Relaxed structures: Pm-3m LuPd(110) on Im-3m W(110)

4 cells of LuPd(110) on 9 of W(110), with [1-1-2] along [1-15]; the film is strained by −1.3% and −1.3% in the plane and +1.5% along its normal. The learned potential PET-MAD placed the film on the substrate, for up to three pairs of terminations. DFT then relaxed up to 6 Å on each side of the interface, with the rest of the substrate held and the rest of the film rigid, and the same atoms of each slab alone.

The interface (20 Lu, 20 Pd and 54 W atoms), relaxed in r2SCAN+rVV10:
94
Lattice="-2.7356 -7.7376 0 8.2069 0 0 0 0 38.4" pbc="T T F"
W -1.823 -6.445 7.525
W 0.913 -6.445 7.525
W 3.648 -6.445 7.525
W 0.001 -3.866 7.525
W 2.737 -3.866 7.525
W 5.472 -3.866 7.525
W 1.825 -1.287 7.525
W 4.56 -1.287 7.525
W 7.296 -1.287 7.525
W -2.734 -7.736 9.676
W 0.001 -7.736 9.676
W 2.737 -7.736 9.676
W -0.911 -5.157 9.676
W 1.825 -5.157 9.676
W 4.561 -5.157 9.676
W 0.913 -2.578 9.676
W 3.649 -2.578 9.676
W 6.384 -2.578 9.676
W -1.824 -6.448 11.904
W 0.912 -6.448 11.904
W 3.647 -6.448 11.904
W 0 -3.869 11.904
W 2.736 -3.869 11.904
W 5.471 -3.869 11.904
W 1.824 -1.29 11.904
W 4.559 -1.29 11.904
W 7.295 -1.29 11.904
W -0.917 -5.165 14.139
W 1.825 -5.162 14.138
W 4.559 -5.162 14.138
W 0.909 -2.588 14.133
W 3.645 -2.588 14.138
W 6.381 -2.584 14.136
W 2.734 -0.002 14.134
W 5.466 -0.004 14.138
W 8.205 -0.003 14.139
W -1.842 -6.459 16.385
W 0.896 -6.45 16.371
W 3.645 -6.454 16.379
W -0.008 -3.887 16.365
W 2.748 -3.878 16.368
W 5.476 -3.883 16.387
W 1.82 -1.302 16.358
W 4.565 -1.295 16.364
W 7.283 -1.303 16.361
W -0.028 -7.695 18.522
W 0.969 -2.572 18.482
W 1.814 -5.192 18.591
W 4.534 -5.202 18.576
W 3.688 -2.568 18.596
W 6.417 -2.618 18.61
W 5.407 -0.057 18.552
W 8.145 -0.072 18.608
W -0.915 -5.124 18.66
Pd 2.679 -3.753 20.778
Pd -1.971 -6.852 20.862
Pd 0.502 -5.609 21.044
Lu 3.29 -6.474 21.126
Pd 5.779 -1.433 21.12
Lu 5.571 -4.186 21.151
Lu 0.168 -2.517 21.169
Lu 3.077 -0.814 21.221
Lu -0.973 -6.335 23.47
Lu 1.774 -4.425 23.456
Pd 1.771 -7.33 23.562
Lu 4.484 -2.469 23.627
Lu 7.255 -0.545 23.554
Pd 4.506 -5.394 23.668
Pd -1.017 -3.435 23.666
Pd 1.741 -1.536 23.685
Pd -2.352 -7.322 25.982
Lu 3.119 -6.355 25.982
Pd 0.384 -5.388 25.982
Lu 5.855 -4.421 25.982
Pd 3.119 -3.453 25.982
Lu 0.384 -2.486 25.982
Pd 5.855 -1.519 25.982
Lu 3.119 -0.552 25.982
Lu -0.982 -6.357 28.364
Lu 1.754 -4.423 28.364
Lu 4.49 -2.488 28.364
Lu 7.225 -0.554 28.364
Pd 1.756 -7.324 28.516
Pd 4.492 -5.39 28.516
Pd -0.98 -3.455 28.516
Pd 1.756 -1.521 28.516
Pd -2.345 -7.324 30.613
Pd 0.391 -5.389 30.613
Pd 3.126 -3.455 30.613
Pd 5.862 -1.52 30.613
Lu 3.129 -6.359 30.897
Lu 5.865 -4.424 30.897
Lu 0.393 -2.49 30.897
Lu 3.129 -0.556 30.897

The strained slab of Pm-3m LuPd(110) alone (20 Lu and 20 Pd atoms), relaxed in r2SCAN+rVV10:
40
Lattice="-2.7356 -7.7376 0 8.2069 0 0 0 0 23.04" pbc="T T F"
Lu 3.104 -6.397 6.628
Lu 5.84 -4.463 6.628
Lu 0.369 -2.529 6.628
Lu 3.104 -0.594 6.628
Pd -2.368 -7.365 6.923
Pd 0.368 -5.431 6.923
Pd 3.104 -3.496 6.923
Pd 5.84 -1.562 6.923
Pd 1.736 -7.365 9.014
Pd 4.471 -5.431 9.015
Pd -1 -3.496 9.015
Pd 1.736 -1.562 9.015
Lu -1 -6.398 9.109
Lu 1.735 -4.463 9.109
Lu 4.471 -2.529 9.109
Lu 7.207 -0.595 9.109
Pd -2.369 -7.365 11.521
Lu 3.102 -6.398 11.521
Pd 0.367 -5.43 11.521
Lu 5.838 -4.463 11.521
Pd 3.102 -3.496 11.521
Lu 0.367 -2.529 11.521
Pd 5.838 -1.562 11.521
Lu 3.102 -0.594 11.521
Lu -0.999 -6.4 13.903
Lu 1.737 -4.465 13.903
Lu 4.473 -2.531 13.903
Lu 7.208 -0.597 13.903
Pd 1.739 -7.367 14.055
Pd 4.475 -5.432 14.055
Pd -0.997 -3.498 14.055
Pd 1.739 -1.563 14.055
Pd -2.362 -7.366 16.151
Pd 0.373 -5.432 16.151
Pd 3.109 -3.497 16.151
Pd 5.845 -1.563 16.151
Lu 3.112 -6.401 16.436
Lu 5.848 -4.467 16.436
Lu 0.376 -2.533 16.436
Lu 3.112 -0.598 16.436
